Relaxed structures from a DFT study of these cases:
- Ti on In's site with added H near the interface of amorphous Al2O3 on bixbyite In2O3(001)
- Ti on In's site near the interface of amorphous Al2O3 on bixbyite In2O3(001)

They can include metastable forms and reference structures, such as a clean host or a free molecule. Learned potentials proposed many of the starting structures, and made any amorphous part.

A periodic cell (Al44In47O138Ti, net moment 1 μB), relaxed in r2SCAN:
230
Lattice="10.1571 0 0 0 10.1571 0 0 0 26.5713" pbc="T T T"
O 6.488 4.034 0.12
O 1.962 4.523 0.267
O 3.881 9.481 0.34
In 2.678 7.778 0.951
In 7.876 2.699 1.119
In 0.086 4.965 1.088
In 7.605 7.76 1.14
In 0.213 9.839 1.065
In 5.291 0.579 1.248
In 2.708 2.794 1.236
In 5.353 5.438 1.262
O 9.315 1.247 2.095
O 1.197 6.445 2.144
O 6.311 9.102 2.131
O 4.201 4.04 2.237
O 4.007 6.798 2.329
O 1.719 9.176 2.409
O 3.661 1.344 2.545
O 8.739 4.139 2.488
O 6.798 6.345 2.527
O 9.074 8.661 2.468
O 6.504 1.749 2.624
O 1.369 3.64 2.679
In 7.825 0.126 3.326
In 2.656 5.252 3.32
In 9.976 2.68 3.686
In 0.476 7.766 3.656
In 5.519 7.766 3.669
In 4.914 2.682 3.769
In 2.658 0.164 3.992
In 7.79 5.228 4.069
O 1.345 1.716 4.847
O 6.437 3.686 4.838
O 9.107 6.811 4.831
O 4.001 8.733 4.754
O 8.739 1.273 4.878
O 3.648 4.145 4.926
O 1.726 6.354 4.893
O 6.792 9.196 4.86
O 6.319 6.444 5.249
O 1.245 9.116 5.212
O 4.091 1.346 5.287
O 9.21 4.033 5.281
In 0.147 0.498 6.226
In 2.68 2.712 6.243
In 7.763 2.691 6.231
In 0.16 5.586 6.237
In 2.676 7.785 6.212
In 7.754 7.783 6.218
In 5.225 9.971 6.204
In 5.209 4.91 6.25
O 6.324 1.36 7.201
O 4.095 6.449 7.215
O 9.184 9.124 7.194
O 1.257 4.055 7.281
O 3.645 9.212 7.548
O 1.699 1.293 7.599
O 6.787 4.121 7.573
O 8.745 6.369 7.621
O 6.415 8.747 7.633
O 9.088 1.733 7.671
O 3.995 3.68 7.721
O 1.344 6.83 7.659
In 7.745 0.152 8.414
In 2.661 5.266 8.46
In 0.463 2.701 8.772
In 5.559 2.698 8.78
In 4.88 7.795 8.751
In 9.967 7.794 8.763
In 2.685 0.174 9.098
In 7.763 5.229 9.098
O 9.162 3.719 9.939
O 6.456 6.818 9.857
O 1.327 8.777 9.902
O 6.797 1.273 9.962
O 3.995 1.751 9.952
O 3.65 6.373 9.974
O 8.721 9.164 9.955
O 1.539 4.301 10.134
O 6.386 4.054 10.326
O 4.095 9.152 10.319
O 1.233 1.395 10.364
O 9.313 6.337 10.454
In 5.187 0.537 11.335
In 7.797 2.709 11.276
Ti 0.109 4.921 11.286
In 5.246 5.596 11.282
In 2.682 7.816 11.282
In 7.722 7.795 11.312
In 0.116 9.999 11.317
In 2.65 2.68 11.368
O 4.114 4.028 12.154
O 1.134 6.34 12.271
O 6.269 9.134 12.255
O 9.174 1.404 12.396
O 8.898 4.271 12.506
O 6.429 1.839 12.646
O 6.79 6.355 12.613
O 1.299 3.688 12.703
O 3.996 6.868 12.688
O 9.09 8.782 12.662
O 1.675 9.14 12.671
O 3.603 1.299 12.857
In 2.703 5.262 13.352
In 7.657 0.138 13.452
In 0.397 7.706 13.797
In 4.908 2.735 13.863
In 10.026 2.722 13.92
In 5.495 7.743 13.943
In 7.877 5.318 14.13
In 2.559 0.037 14.289
O 3.787 4.246 14.79
O 8.905 6.986 14.868
O 6.966 8.959 14.899
O 4.15 9.025 15.019
O 1.068 1.399 15.077
O 6.724 3.575 15.068
O 8.682 1.129 15.208
O 5.798 1.236 15.2
O 6.096 6.141 15.246
O 2.081 6.291 15.2
O 9.338 4.173 15.283
O 1.095 8.895 15.444
Al 7.247 2.001 15.783
Al 7.996 8.074 15.957
Al 4.779 0.129 16.095
Al 10.133 0.168 16.097
O 3.346 1.16 16.265
Al 6.037 4.741 16.256
Al 3.04 4.923 16.262
O 1.583 3.862 16.389
Al 1.657 7.311 16.646
Al 1.918 2.085 16.726
Al 0.038 4.773 16.699
O 9.132 9.062 16.93
O 4.629 4.086 17.098
O 0.101 6.5 17.184
O 7.476 4.868 17.382
O 7.064 7.59 17.359
O 0.631 1.075 17.529
O 7.293 2.059 17.546
O 2.844 6.125 17.599
O 5.581 9.885 17.584
O 1.46 8.498 18.017
O 9.761 3.924 18.291
O 2.45 2.783 18.448
Al 7.999 3.459 18.413
Al 7.599 6.31 18.404
Al 9.865 8.133 18.368
Al 4.174 3.197 18.546
Al 5.856 8.284 18.579
Al 6.511 0.806 18.714
O 4.139 7.982 18.961
Al 0.759 0.704 19.271
Al 1.092 3.591 19.337
Al 2.602 8.715 19.343
O 5.011 1.81 19.367
Al 3.339 6.21 19.376
O 6.215 6.59 19.397
O 8.908 6.946 19.45
O 4.283 4.565 19.641
O 6.818 9.4 19.602
O 9.742 9.534 19.609
O 6.931 3.912 19.712
O 2.462 0.269 19.752
O 7.72 1.448 20.022
O 0.305 2.196 20.158
O 1.872 4.893 20.22
O 2.105 7.327 20.29
Al 5.945 5.32 20.597
Al 8.238 9.833 20.661
Al 3.941 1.014 20.768
Al 6.497 2.569 20.91
O 4.293 6.263 21.207
Al 8.574 6.783 21.258
Al 3.702 4.244 21.411
O 3.108 2.481 21.498
Al 9.276 2.272 21.561
Al 1.666 6.168 21.632
O 5.548 1.225 21.726
O 7.314 5.677 21.732
O 5.455 3.945 21.778
O 7.905 8.372 21.797
O 3.746 9.5 21.763
O 9.178 0.542 22.01
O 10.058 6.117 22
O 7.768 2.952 22.095
Al 3.997 7.721 22.19
O 0.158 3.394 22.495
O 2.497 4.682 22.665
Al 1.838 2.865 22.81
O 1.501 0.98 22.934
O 2.404 7.358 22.853
Al 6.948 4.238 23.084
Al 2.943 0.001 23.196
Al 6.952 8.297 23.344
Al 0.013 0.086 23.398
Al 9.966 4.956 23.404
Al 5.742 1.192 23.474
O 5.228 7.745 23.482
O 0.116 8.581 23.948
O 6.914 10.028 23.975
O 4.118 0.93 24.113
O 6.174 2.737 24.157
O 8.441 4.672 24.166
O 6.132 5.397 24.162
O 7.959 7.377 24.434
Al 1.764 7.712 24.536
O 1.664 3.166 24.59
O 0.865 5.88 24.555
O 2.506 9.359 24.651
O 9.501 1.069 24.773
Al 4.839 6.361 24.888
Al 2.336 4.884 25.158
O 4.116 4.588 25.291
Al 7.496 5.797 25.264
Al 7.936 0.363 25.374
O 3.142 6.813 25.438
Al 9.457 7.779 25.393
Al 0.479 2.265 25.571
Al 5.279 3.277 25.573
Al 3.238 0.483 25.746
O 6.028 6.737 26.285
O 0.888 8.077 26.317
O 8.62 9.156 26.303
O 4.23 2.017 26.428
O 1.604 1.181 26.518
O 6.949 1.183 26.513
O 8.799 6.345 26.541
O 9.597 3.233 26.558

A periodic cell (Al44In47O138Ti, charge +1), relaxed in r2SCAN:
230
Lattice="10.1571 0 0 0 10.1571 0 0 0 26.5713" pbc="T T T"
O 6.479 4.027 0.137
O 1.962 4.535 0.277
O 3.874 9.486 0.35
In 2.676 7.781 0.944
In 7.873 2.701 1.117
In 0.079 4.973 1.077
In 7.595 7.763 1.133
In 0.21 9.841 1.06
In 5.289 0.584 1.246
In 2.703 2.796 1.231
In 5.342 5.439 1.254
O 9.313 1.247 2.104
O 6.306 9.105 2.137
O 4.194 4.046 2.244
O 1.189 6.444 2.151
O 4 6.801 2.336
O 1.712 9.177 2.418
O 8.738 4.141 2.494
O 6.788 6.346 2.531
O 9.066 8.662 2.474
O 3.658 1.348 2.553
O 6.5 1.749 2.634
O 1.37 3.635 2.688
In 7.821 0.127 3.321
In 2.648 5.253 3.312
In 9.971 2.681 3.681
In 0.472 7.769 3.651
In 5.515 7.767 3.663
In 4.908 2.685 3.765
In 2.653 0.166 3.988
In 7.785 5.23 4.064
O 6.43 3.688 4.842
O 9.104 6.813 4.834
O 4 8.733 4.759
O 8.734 1.275 4.881
O 1.338 1.716 4.853
O 3.642 4.147 4.93
O 1.723 6.355 4.895
O 6.789 9.197 4.864
O 1.243 9.117 5.218
O 4.086 1.346 5.292
O 9.203 4.035 5.285
O 6.315 6.445 5.253
In 0.142 0.501 6.223
In 2.676 2.713 6.238
In 7.759 2.692 6.228
In 5.205 4.909 6.247
In 0.155 5.589 6.231
In 2.672 7.785 6.208
In 7.749 7.784 6.215
In 5.221 9.97 6.2
O 6.322 1.36 7.196
O 4.09 6.447 7.213
O 9.179 9.125 7.191
O 1.254 4.056 7.274
O 3.64 9.21 7.548
O 1.697 1.295 7.601
O 6.784 4.121 7.573
O 8.738 6.371 7.618
O 6.409 8.748 7.633
O 9.087 1.733 7.67
O 3.993 3.68 7.72
O 1.336 6.83 7.657
In 7.741 0.154 8.41
In 2.655 5.265 8.455
In 4.872 7.795 8.749
In 0.463 2.703 8.771
In 5.557 2.699 8.777
In 9.958 7.792 8.762
In 2.679 0.173 9.097
In 7.758 5.232 9.098
O 3.991 1.749 9.942
O 9.157 3.716 9.931
O 6.447 6.821 9.852
O 1.322 8.775 9.894
O 8.717 9.165 9.948
O 6.791 1.276 9.953
O 3.642 6.376 9.965
O 1.537 4.288 10.115
O 6.38 4.058 10.319
O 4.087 9.153 10.314
O 1.231 1.389 10.36
O 9.303 6.335 10.44
In 5.18 0.539 11.335
In 7.79 2.71 11.272
Ti 0.103 4.915 11.284
In 5.239 5.598 11.282
In 2.676 7.816 11.281
In 7.718 7.796 11.312
In 0.113 9.996 11.319
In 2.646 2.679 11.364
O 4.104 4.03 12.141
O 6.268 9.139 12.242
O 1.131 6.34 12.251
O 9.165 1.405 12.383
O 8.888 4.278 12.49
O 6.419 1.843 12.633
O 6.785 6.354 12.602
O 1.283 3.689 12.684
O 3.992 6.866 12.677
O 9.091 8.78 12.653
O 1.673 9.14 12.661
O 3.598 1.299 12.842
In 2.693 5.262 13.348
In 7.65 0.139 13.453
In 0.4 7.701 13.801
In 4.902 2.732 13.868
In 10.02 2.719 13.92
In 5.49 7.738 13.944
In 7.867 5.318 14.13
In 2.554 0.038 14.29
O 3.769 4.236 14.777
O 8.898 6.987 14.852
O 6.965 8.95 14.888
O 4.15 9.026 15.002
O 1.062 1.399 15.064
O 6.714 3.573 15.059
O 8.677 1.133 15.193
O 5.802 1.227 15.181
O 6.085 6.131 15.233
O 2.071 6.298 15.182
O 9.331 4.174 15.268
O 1.091 8.9 15.433
Al 7.243 2.001 15.78
Al 7.996 8.072 15.954
Al 4.779 0.126 16.086
Al 10.132 0.168 16.094
O 3.343 1.161 16.237
Al 6.039 4.74 16.26
Al 3.035 4.913 16.258
O 1.573 3.86 16.372
Al 1.651 7.301 16.647
Al 1.917 2.087 16.722
Al 0.028 4.767 16.695
O 9.128 9.064 16.922
O 4.622 4.083 17.086
O 0.091 6.497 17.17
O 7.061 7.583 17.35
O 7.477 4.864 17.377
O 0.633 1.074 17.521
O 7.286 2.06 17.539
O 2.836 6.119 17.587
O 5.579 9.885 17.574
O 1.455 8.494 18.009
O 9.76 3.92 18.285
O 2.448 2.789 18.436
Al 7.998 3.452 18.418
Al 7.599 6.308 18.402
Al 9.86 8.139 18.368
Al 4.173 3.201 18.545
Al 5.854 8.282 18.575
Al 6.505 0.807 18.711
O 4.134 7.979 18.947
Al 0.757 0.708 19.269
Al 1.092 3.594 19.336
Al 2.6 8.716 19.335
O 5.006 1.81 19.361
Al 3.337 6.212 19.371
O 6.216 6.593 19.395
O 8.909 6.949 19.446
O 4.283 4.569 19.636
O 6.815 9.402 19.595
O 9.739 9.54 19.603
O 2.46 0.27 19.745
O 6.929 3.919 19.711
O 7.715 1.454 20.013
O 0.304 2.2 20.157
O 1.875 4.893 20.22
O 2.103 7.329 20.285
Al 5.943 5.327 20.597
Al 8.234 9.839 20.657
Al 3.938 1.017 20.766
Al 6.498 2.574 20.909
O 4.292 6.268 21.204
Al 8.573 6.787 21.256
Al 3.7 4.248 21.409
O 3.105 2.484 21.497
Al 9.28 2.278 21.565
Al 1.666 6.173 21.628
O 5.547 1.23 21.723
O 7.312 5.683 21.735
O 5.454 3.95 21.778
O 7.904 8.377 21.795
O 3.745 9.505 21.764
O 9.177 0.546 22.008
O 10.059 6.122 21.999
O 7.769 2.956 22.094
Al 3.997 7.725 22.188
O 0.161 3.398 22.501
O 2.498 4.685 22.67
Al 1.841 2.869 22.814
O 1.5 0.985 22.942
O 2.405 7.36 22.853
Al 6.948 4.243 23.082
Al 2.942 0.005 23.197
Al 6.951 8.302 23.34
Al 0.01 0.089 23.396
Al 9.969 4.963 23.402
Al 5.74 1.196 23.471
O 5.227 7.745 23.485
O 0.118 8.585 23.954
O 6.91 10.031 23.977
O 4.117 0.935 24.117
O 6.176 2.739 24.162
O 8.443 4.678 24.168
O 6.131 5.396 24.171
O 7.957 7.386 24.438
Al 1.764 7.716 24.531
O 1.666 3.171 24.599
O 0.864 5.889 24.562
O 2.507 9.361 24.654
O 9.497 1.07 24.778
Al 4.84 6.372 24.887
Al 2.334 4.888 25.162
O 4.116 4.598 25.311
Al 7.501 5.805 25.256
Al 7.932 0.364 25.373
O 3.142 6.823 25.447
Al 9.458 7.784 25.393
Al 0.475 2.266 25.569
Al 5.277 3.281 25.573
Al 3.237 0.484 25.745
O 6.029 6.744 26.292
O 0.884 8.087 26.33
O 8.618 9.159 26.31
O 4.227 2.019 26.435
O 1.598 1.184 26.527
O 6.951 1.178 26.525
O 8.797 6.348 26.545
O 9.597 3.233 26.567

A periodic cell (Al44In47O138Ti, charge +1), relaxed in HSE06:
230
Lattice="10.1571 0 0 0 10.1571 0 0 0 26.5713" pbc="T T T"
O 9.587 3.229 0.01
O 6.437 3.988 0.19
O 1.95 4.507 0.278
O 3.869 9.498 0.37
In 2.682 7.79 0.956
In 7.869 2.693 1.13
In 0.082 4.96 1.091
In 7.609 7.763 1.149
In 0.212 9.845 1.082
In 2.711 2.794 1.248
In 5.292 0.582 1.255
In 5.354 5.439 1.277
O 9.312 1.244 2.122
O 6.313 9.1 2.144
O 1.187 6.433 2.163
O 4.188 4.055 2.265
O 4.003 6.801 2.34
O 1.709 9.175 2.432
O 8.741 4.135 2.505
O 6.795 6.35 2.544
O 9.07 8.665 2.492
O 3.662 1.35 2.568
O 6.495 1.735 2.648
O 1.375 3.63 2.701
In 7.822 0.128 3.333
In 2.646 5.249 3.323
In 9.976 2.679 3.692
In 0.476 7.765 3.659
In 5.521 7.77 3.671
In 4.909 2.686 3.775
In 2.659 0.165 3.999
In 7.791 5.229 4.074
O 6.434 3.689 4.849
O 9.11 6.808 4.845
O 4.009 8.734 4.767
O 8.742 1.278 4.889
O 1.343 1.712 4.865
O 3.648 4.143 4.944
O 1.726 6.356 4.901
O 6.791 9.195 4.872
O 1.252 9.116 5.223
O 4.091 1.345 5.3
O 9.205 4.038 5.292
O 6.323 6.444 5.258
In 0.148 0.501 6.228
In 2.683 2.712 6.247
In 7.764 2.692 6.232
In 0.161 5.588 6.238
In 2.679 7.784 6.212
In 7.754 7.784 6.22
In 5.227 9.971 6.206
In 5.209 4.909 6.252
O 6.331 1.36 7.201
O 4.093 6.447 7.217
O 9.182 9.128 7.192
O 1.263 4.058 7.282
O 1.701 1.297 7.608
O 6.787 4.121 7.576
O 8.745 6.375 7.626
O 6.413 8.752 7.635
O 3.647 9.208 7.552
O 9.096 1.732 7.671
O 3.999 3.684 7.726
O 1.339 6.828 7.656
In 7.747 0.156 8.41
In 2.66 5.268 8.459
In 4.878 7.795 8.749
In 0.466 2.705 8.773
In 5.564 2.701 8.779
In 9.966 7.795 8.76
In 2.686 0.174 9.099
In 7.763 5.232 9.1
O 6.799 1.283 9.948
O 3.999 1.747 9.945
O 9.162 3.717 9.933
O 6.453 6.818 9.851
O 1.328 8.778 9.894
O 8.726 9.161 9.94
O 3.65 6.383 9.963
O 1.532 4.296 10.117
O 6.386 4.061 10.317
O 4.091 9.156 10.312
O 1.24 1.392 10.359
O 9.318 6.328 10.441
In 5.189 0.542 11.331
In 7.793 2.714 11.272
Ti 0.107 4.921 11.282
In 5.243 5.597 11.28
In 2.686 7.82 11.28
In 7.719 7.8 11.307
In 0.119 10 11.311
In 2.653 2.681 11.366
O 4.104 4.037 12.138
O 6.283 9.149 12.231
O 1.134 6.335 12.265
O 9.168 1.409 12.38
O 8.898 4.286 12.479
O 6.423 1.842 12.628
O 6.788 6.358 12.594
O 9.095 8.789 12.634
O 1.29 3.688 12.679
O 3.997 6.864 12.674
O 1.677 9.141 12.653
O 3.604 1.302 12.84
In 7.657 0.14 13.448
In 2.702 5.261 13.353
In 0.391 7.715 13.783
In 4.905 2.722 13.866
In 10.033 2.714 13.912
In 5.501 7.733 13.938
In 7.876 5.316 14.122
In 2.561 0.03 14.286
O 3.779 4.226 14.774
O 8.904 6.984 14.831
O 6.979 8.94 14.87
O 4.169 9.037 14.977
O 1.061 1.384 15.053
O 6.72 3.57 15.059
O 8.676 1.125 15.189
O 5.806 1.232 15.185
O 6.106 6.125 15.223
O 2.096 6.274 15.197
O 9.336 4.162 15.253
O 1.094 8.887 15.415
Al 7.249 1.999 15.782
Al 8.001 8.059 15.943
Al 4.785 0.124 16.08
Al 10.141 0.155 16.084
O 3.341 1.147 16.219
Al 6.04 4.736 16.252
Al 3.035 4.901 16.257
O 1.574 3.841 16.367
Al 1.922 2.072 16.716
Al 0.028 4.748 16.685
Al 1.644 7.266 16.655
O 9.136 9.05 16.907
O 4.625 4.083 17.087
O 0.082 6.475 17.155
O 7.065 7.584 17.347
O 7.472 4.863 17.379
O 0.646 1.056 17.513
O 7.289 2.057 17.543
O 2.828 6.097 17.598
O 5.576 9.886 17.574
O 1.451 8.468 18.008
O 9.758 3.909 18.276
O 2.453 2.78 18.43
Al 7.994 3.454 18.415
Al 7.602 6.308 18.399
Al 9.854 8.143 18.362
Al 4.175 3.202 18.547
Al 5.856 8.281 18.574
Al 6.5 0.808 18.716
O 4.136 7.968 18.939
Al 0.762 0.704 19.264
Al 1.095 3.588 19.326
Al 2.602 8.703 19.329
O 5.003 1.808 19.365
Al 3.331 6.201 19.376
O 6.223 6.593 19.395
O 8.911 6.951 19.442
O 4.287 4.566 19.639
O 6.817 9.404 19.59
O 9.737 9.543 19.593
O 2.461 0.255 19.745
O 6.935 3.914 19.715
O 7.712 1.45 20.026
O 0.303 2.197 20.147
O 1.876 4.894 20.204
O 2.117 7.327 20.294
Al 5.947 5.326 20.598
Al 8.238 9.838 20.653
Al 3.936 1.016 20.774
Al 6.496 2.576 20.917
O 4.292 6.262 21.204
Al 8.575 6.787 21.254
Al 3.703 4.245 21.407
O 3.103 2.483 21.498
Al 9.275 2.273 21.558
Al 1.675 6.166 21.63
O 5.539 1.238 21.732
O 7.316 5.683 21.734
O 5.457 3.953 21.781
O 7.905 8.378 21.794
O 3.745 9.507 21.776
O 9.189 0.543 22.006
O 10.065 6.124 21.995
O 7.768 2.952 22.103
Al 3.997 7.721 22.19
O 0.155 3.397 22.488
O 2.489 4.68 22.652
Al 1.833 2.871 22.808
O 2.412 7.354 22.861
O 1.506 0.988 22.955
Al 6.956 4.248 23.087
Al 2.95 0.009 23.209
Al 6.95 8.315 23.34
Al 0.015 0.097 23.404
Al 9.985 4.964 23.397
Al 5.739 1.207 23.479
O 5.234 7.739 23.482
O 0.131 8.595 23.97
O 6.909 10.04 23.983
O 4.12 0.938 24.131
O 6.174 2.745 24.176
O 8.455 4.703 24.163
O 6.144 5.397 24.186
O 7.964 7.42 24.445
Al 1.776 7.714 24.54
O 1.645 3.18 24.592
O 0.879 5.89 24.561
O 2.519 9.36 24.663
O 9.496 1.073 24.784
Al 4.843 6.361 24.9
Al 2.329 4.882 25.172
Al 7.518 5.844 25.241
O 4.109 4.597 25.295
Al 7.934 0.365 25.382
Al 9.47 7.807 25.408
O 3.15 6.825 25.47
Al 0.472 2.273 25.58
Al 5.268 3.281 25.584
Al 3.234 0.488 25.758
O 6.039 6.727 26.304
O 0.894 8.097 26.347
O 8.628 9.17 26.331
O 4.218 2.018 26.447
O 1.593 1.191 26.538
O 6.956 1.168 26.541
O 8.803 6.363 26.547

A periodic cell (Al44In47O138Ti, net moment 1 μB), relaxed in HSE06:
230
Lattice="10.1571 0 0 0 10.1571 0 0 0 26.5713" pbc="T T T"
O 9.579 3.227 0.003
O 6.434 3.989 0.184
O 1.942 4.494 0.264
O 3.866 9.492 0.367
In 2.674 7.784 0.96
In 7.865 2.69 1.132
In 0.082 4.951 1.096
In 0.207 9.843 1.085
In 7.609 7.761 1.154
In 5.286 0.577 1.259
In 2.708 2.793 1.252
In 5.352 5.438 1.279
O 9.307 1.245 2.113
O 6.31 9.097 2.14
O 1.19 6.433 2.151
O 4.184 4.051 2.255
O 4.002 6.798 2.337
O 1.709 9.174 2.425
O 8.734 4.135 2.494
O 6.793 6.348 2.536
O 9.071 8.668 2.483
O 3.657 1.347 2.564
O 6.49 1.733 2.641
O 1.365 3.635 2.692
In 7.82 0.128 3.339
In 2.646 5.248 3.33
In 9.973 2.677 3.699
In 0.477 7.762 3.66
In 5.518 7.77 3.679
In 4.907 2.685 3.78
In 2.657 0.162 4.007
In 7.787 5.228 4.075
O 6.434 3.687 4.841
O 9.103 6.81 4.814
O 4.002 8.732 4.765
O 8.74 1.278 4.879
O 1.343 1.708 4.854
O 3.65 4.141 4.931
O 1.723 6.361 4.89
O 6.785 9.193 4.863
O 6.315 6.442 5.245
O 1.248 9.116 5.216
O 4.09 1.341 5.292
O 9.201 4.038 5.273
In 0.148 0.499 6.239
In 7.768 2.699 6.243
In 0.152 5.59 6.236
In 2.669 7.782 6.225
In 7.753 7.784 6.222
In 5.223 9.972 6.218
In 2.68 2.71 6.251
In 5.211 4.908 6.26
O 6.332 1.365 7.192
O 1.261 4.054 7.239
O 4.087 6.446 7.21
O 9.178 9.123 7.188
O 1.706 1.294 7.602
O 6.79 4.128 7.571
O 8.729 6.367 7.564
O 6.404 8.758 7.628
O 3.639 9.21 7.55
O 9.107 1.731 7.651
O 4.01 3.679 7.704
O 1.329 6.824 7.651
In 7.749 0.166 8.412
In 2.658 5.256 8.46
In 0.477 2.716 8.784
In 5.569 2.711 8.79
In 4.863 7.799 8.759
In 9.942 7.771 8.78
In 2.675 0.171 9.113
In 7.78 5.242 9.109
O 6.419 6.826 9.839
O 6.793 1.292 9.944
O 4.005 1.745 9.94
O 9.133 3.685 9.898
O 1.322 8.765 9.892
O 8.723 9.2 9.935
O 1.609 4.229 10.05
O 3.638 6.39 9.962
O 6.374 4.068 10.314
O 4.079 9.158 10.319
O 1.248 1.377 10.355
O 9.217 6.377 10.352
In 5.194 0.541 11.327
In 2.659 2.697 11.35
In 7.803 2.732 11.28
Ti 0.131 4.88 11.296
In 5.245 5.61 11.278
In 2.67 7.81 11.297
In 7.737 7.78 11.279
In 0.118 10.004 11.304
O 4.126 4.04 12.152
O 6.296 9.147 12.219
O 1.202 6.378 12.318
O 9.174 1.392 12.381
O 6.432 1.834 12.63
O 8.852 4.229 12.556
O 6.792 6.369 12.597
O 9.098 8.779 12.628
O 1.339 3.66 12.72
O 4.018 6.873 12.678
O 1.678 9.178 12.654
O 3.622 1.308 12.841
In 7.673 0.134 13.427
In 2.716 5.263 13.364
In 4.917 2.735 13.849
In 0.398 7.726 13.771
In 10.022 2.734 13.897
In 5.517 7.744 13.919
In 7.888 5.316 14.122
In 2.567 0.048 14.275
O 3.819 4.25 14.793
O 8.919 6.985 14.846
O 6.984 8.953 14.869
O 4.173 9.048 14.976
O 1.063 1.395 15.063
O 6.728 3.574 15.066
O 8.678 1.119 15.195
O 5.802 1.25 15.2
O 6.128 6.147 15.236
O 2.129 6.272 15.236
O 9.344 4.156 15.297
O 1.103 8.885 15.422
Al 7.257 2.003 15.779
Al 8 8.062 15.936
Al 4.786 0.134 16.078
Al 10.142 0.162 16.078
O 3.343 1.15 16.243
Al 6.035 4.741 16.237
Al 3.05 4.921 16.267
O 1.597 3.853 16.397
Al 1.92 2.076 16.712
Al 0.05 4.76 16.697
Al 1.658 7.286 16.654
O 9.141 9.051 16.909
O 4.636 4.093 17.105
O 0.1 6.489 17.179
O 7.463 4.873 17.385
O 7.068 7.601 17.354
O 0.642 1.061 17.517
O 7.302 2.059 17.549
O 2.845 6.11 17.625
O 5.576 9.894 17.579
O 1.459 8.482 18.016
O 9.763 3.925 18.294
Al 7.997 3.471 18.404
Al 7.595 6.317 18.396
Al 9.86 8.134 18.351
O 2.456 2.771 18.451
Al 4.175 3.202 18.547
Al 5.858 8.293 18.572
Al 6.51 0.813 18.713
O 4.144 7.985 18.964
Al 0.763 0.7 19.259
Al 1.098 3.584 19.332
Al 2.601 8.705 19.339
O 5.012 1.814 19.376
Al 3.354 6.212 19.383
O 6.217 6.593 19.397
O 8.905 6.951 19.443
O 4.291 4.564 19.647
O 6.821 9.408 19.593
O 9.741 9.536 19.596
O 6.94 3.907 19.719
O 2.461 0.256 19.757
O 7.718 1.444 20.041
O 0.303 2.189 20.15
O 1.883 4.877 20.232
O 2.119 7.321 20.299
Al 5.946 5.315 20.592
Al 8.242 9.832 20.652
Al 3.933 1.016 20.773
Al 6.49 2.569 20.915
O 4.29 6.261 21.209
Al 8.57 6.783 21.249
Al 3.692 4.244 21.406
Al 9.26 2.265 21.546
O 3.1 2.479 21.505
Al 1.672 6.162 21.632
O 5.534 1.232 21.736
O 7.313 5.678 21.732
O 5.451 3.949 21.783
O 7.902 8.372 21.794
O 3.742 9.503 21.78
O 9.185 0.536 22.009
O 10.06 6.12 21.993
O 7.758 2.945 22.108
Al 3.991 7.719 22.191
O 0.146 3.391 22.483
O 2.489 4.675 22.671
Al 1.823 2.865 22.805
O 2.407 7.35 22.864
O 1.502 0.981 22.954
Al 6.947 4.244 23.085
Al 2.946 0.007 23.21
Al 6.946 8.31 23.338
Al 0.012 0.093 23.405
Al 9.976 4.958 23.393
Al 5.735 1.204 23.48
O 5.23 7.738 23.481
O 0.125 8.591 23.967
O 6.905 10.036 23.982
O 4.117 0.932 24.133
O 6.167 2.742 24.177
O 8.446 4.699 24.161
O 6.138 5.396 24.181
O 7.959 7.415 24.442
Al 1.77 7.71 24.543
O 1.637 3.169 24.587
O 0.871 5.882 24.556
O 2.513 9.357 24.662
O 9.493 1.068 24.785
Al 4.836 6.354 24.9
Al 2.323 4.871 25.158
Al 7.51 5.84 25.242
O 4.104 4.59 25.29
Al 7.929 0.361 25.382
Al 9.463 7.801 25.407
O 3.145 6.819 25.466
Al 0.468 2.268 25.582
Al 5.263 3.276 25.587
Al 3.229 0.484 25.759
O 6.032 6.722 26.299
O 0.89 8.091 26.339
O 8.623 9.165 26.326
O 4.213 2.014 26.445
O 1.589 1.186 26.536
O 6.948 1.167 26.536
O 8.797 6.361 26.544
